Relaxed structures: Fm-3m NbN(100) on Fm-3m Ca(100)

8 cells of NbN(100) on 5 of Ca(100), with [010] along [01-3]; the film is strained by −0.3% and −0.3% in the plane and +0.4% along its normal. The learned potential PET-MAD placed the film on the substrate, for up to three pairs of terminations. DFT then relaxed up to 6 Å on each side of the interface, with the rest of the substrate held and the rest of the film rigid, and the same atoms of each slab alone.

The interface (25 Ca, 48 N and 48 Nb atoms), relaxed in r2SCAN+rVV10:
121
Lattice="3.928 7.8559 0 -7.8559 3.928 0 0 0 38.4" pbc="T T F"
Ca -3.929 3.919 6.765
Ca -0.001 3.919 6.765
Ca -3.929 7.847 6.765
Ca -0.001 7.847 6.765
Ca -3.929 11.775 6.765
Ca -1.967 1.96 9.449
Ca -5.895 5.888 9.449
Ca -1.967 5.888 9.449
Ca 1.961 5.888 9.449
Ca -1.967 9.816 9.449
Ca 0 0 12.209
Ca -3.928 3.928 12.209
Ca 0 3.928 12.209
Ca -3.928 7.856 12.209
Ca 0 7.856 12.209
Ca -1.984 1.976 14.817
Ca -1.94 5.879 14.9
Ca 2.026 5.946 14.917
Ca -5.907 5.836 15.025
Ca -2.013 9.841 15.068
Ca 0.336 4.317 17.695
Ca -3.349 3.64 17.793
Ca -0.797 0.433 17.885
Ca -3.768 7.324 17.917
Ca -0.352 7.795 17.892
N -5.317 2.786 20.066
N -2.514 3.753 20.09
N 0.464 4.683 20.051
N -4.386 9.603 20.095
N -1.415 0.732 20.228
N -6.44 5.699 20.26
N -3.454 6.727 20.281
N -0.463 7.667 20.3
Nb -1.497 5.607 20.427
Nb -3.353 1.816 20.503
Nb -0.513 2.753 20.513
Nb -4.568 4.734 20.523
Nb 1.558 6.565 20.46
Nb -5.477 7.687 20.544
Nb -2.434 8.816 20.48
Nb -7.254 3.658 20.561
Nb -2.404 3.682 22.426
Nb 0.454 4.759 22.407
Nb -1.522 0.813 22.493
Nb -5.414 2.789 22.475
Nb -3.482 6.691 22.51
Nb -0.454 7.656 22.506
Nb -4.396 9.583 22.458
N -3.487 1.792 22.632
N -0.429 2.743 22.625
N -7.419 3.748 22.639
N -4.344 4.682 22.628
Nb -6.334 5.684 22.558
N -1.503 5.714 22.573
N 1.497 6.675 22.601
N -5.448 7.681 22.643
N -2.424 8.62 22.606
N -5.417 2.901 24.714
N -2.498 3.579 24.677
N 0.42 4.745 24.677
N -0.424 7.453 24.75
N -4.276 9.557 24.693
N -1.51 0.81 24.761
Nb -4.234 4.781 24.848
Nb -1.615 5.606 24.848
N -6.376 5.71 24.808
N -3.45 6.821 24.753
Nb -2.229 8.687 24.848
Nb 0.29 9.515 24.847
Nb -0.536 2.832 24.857
Nb 1.578 6.58 24.858
Nb -5.433 7.792 24.861
Nb -3.514 11.513 24.859
Nb -1.475 0.798 26.979
N -3.439 1.78 26.979
Nb -5.403 2.762 26.979
N -0.493 2.762 26.979
N -7.367 3.744 26.979
Nb -2.457 3.744 26.979
N -4.421 4.726 26.979
Nb 0.489 4.726 26.979
Nb -6.385 5.708 26.979
N -1.475 5.708 26.979
Nb -3.439 6.69 26.979
N 1.471 6.69 26.979
N -5.403 7.672 26.979
Nb -0.493 7.672 26.979
N -2.457 8.654 26.979
Nb -4.421 9.636 26.979
N -1.475 0.796 29.145
N -5.403 2.76 29.145
N -2.457 3.742 29.145
N 0.489 4.724 29.145
N -6.385 5.705 29.145
N -3.439 6.688 29.145
N -0.493 7.67 29.145
N -4.421 9.633 29.145
Nb -3.438 1.778 29.338
Nb -0.492 2.759 29.338
Nb -7.366 3.742 29.338
Nb -4.42 4.723 29.338
Nb -1.474 5.705 29.338
Nb 1.472 6.688 29.338
Nb -5.402 7.67 29.338
Nb -2.456 8.652 29.338
Nb -1.464 0.795 31.26
Nb -5.392 2.759 31.26
Nb -2.446 3.741 31.26
Nb 0.5 4.723 31.26
Nb -6.374 5.705 31.26
Nb -3.428 6.687 31.26
Nb -0.482 7.669 31.26
Nb -4.41 9.633 31.26
N -3.427 1.777 31.537
N -0.481 2.759 31.537
N -7.355 3.741 31.537
N -4.409 4.723 31.537
N -1.463 5.705 31.537
N 1.483 6.687 31.537
N -5.391 7.669 31.537
N -2.445 8.651 31.537

The strained slab of Fm-3m NbN(100) alone (48 N and 48 Nb atoms), relaxed in r2SCAN+rVV10:
96
Lattice="3.928 7.8559 0 -7.8559 3.928 0 0 0 25.6" pbc="T T F"
N -2.658 3.743 7.105
N 0.297 4.74 7.104
N -6.586 5.707 7.105
N -3.631 6.704 7.104
N -0.694 7.671 7.104
N 2.261 8.668 7.104
N -4.622 9.635 7.104
N -1.667 10.632 7.104
Nb -0.68 2.791 7.461
Nb -4.608 4.755 7.461
Nb -1.682 5.696 7.46
Nb 1.285 6.718 7.461
Nb -5.61 7.66 7.46
Nb -2.643 8.682 7.461
Nb 0.282 9.623 7.46
Nb -3.646 11.588 7.46
Nb -2.632 3.827 9.423
Nb 0.263 4.648 9.42
Nb -6.56 5.791 9.423
Nb -3.665 6.612 9.42
Nb -0.669 7.755 9.422
Nb 2.227 8.576 9.421
Nb -4.597 9.719 9.422
Nb -1.701 10.54 9.421
N -3.593 1.855 9.543
N -0.74 2.693 9.543
N -7.521 3.819 9.543
N -4.668 4.657 9.543
N -1.629 5.783 9.543
N 1.223 6.621 9.543
N -5.556 7.747 9.543
N -2.705 8.585 9.543
N -2.69 3.89 11.658
N 0.34 4.585 11.659
N -6.618 5.853 11.658
N -3.587 6.549 11.659
N -0.722 7.816 11.658
N 2.308 8.511 11.659
N -4.65 9.78 11.658
N -1.62 10.475 11.659
Nb -3.472 1.839 11.765
Nb -0.836 2.706 11.764
Nb -7.401 3.803 11.765
Nb -4.764 4.67 11.764
Nb -1.513 5.768 11.766
Nb 1.133 6.633 11.764
Nb -5.442 7.731 11.766
Nb -2.794 8.598 11.764
N -0.682 2.759 13.893
Nb -2.646 3.741 13.893
N -4.61 4.723 13.893
Nb 0.3 4.723 13.893
Nb -6.574 5.705 13.893
N -1.664 5.705 13.893
Nb -3.628 6.687 13.893
N 1.282 6.687 13.893
N -5.592 7.669 13.893
Nb -0.682 7.669 13.893
N -2.646 8.651 13.893
Nb 2.264 8.651 13.893
Nb -4.61 9.633 13.893
N 0.3 9.633 13.893
Nb -1.664 10.615 13.893
N -3.628 11.597 13.893
N -2.646 3.739 16.059
N 0.299 4.721 16.059
N -6.574 5.703 16.059
N -3.628 6.685 16.059
N -0.683 7.667 16.059
N 2.263 8.649 16.059
N -4.611 9.631 16.059
N -1.665 10.613 16.059
Nb -0.681 2.757 16.252
Nb -4.609 4.721 16.252
Nb -1.663 5.703 16.252
Nb 1.283 6.685 16.252
Nb -5.591 7.667 16.252
Nb -2.645 8.649 16.252
Nb 0.301 9.631 16.252
Nb -3.627 11.595 16.252
Nb -2.636 3.738 18.174
Nb 0.31 4.72 18.174
Nb -6.564 5.702 18.174
Nb -3.618 6.684 18.174
Nb -0.672 7.666 18.174
Nb 2.274 8.648 18.174
Nb -4.6 9.63 18.174
Nb -1.654 10.612 18.174
N -0.67 2.756 18.451
N -4.598 4.721 18.451
N -1.652 5.702 18.451
N 1.294 6.684 18.451
N -5.58 7.667 18.451
N -2.634 8.649 18.451
N 0.312 9.63 18.451
N -3.616 11.594 18.451
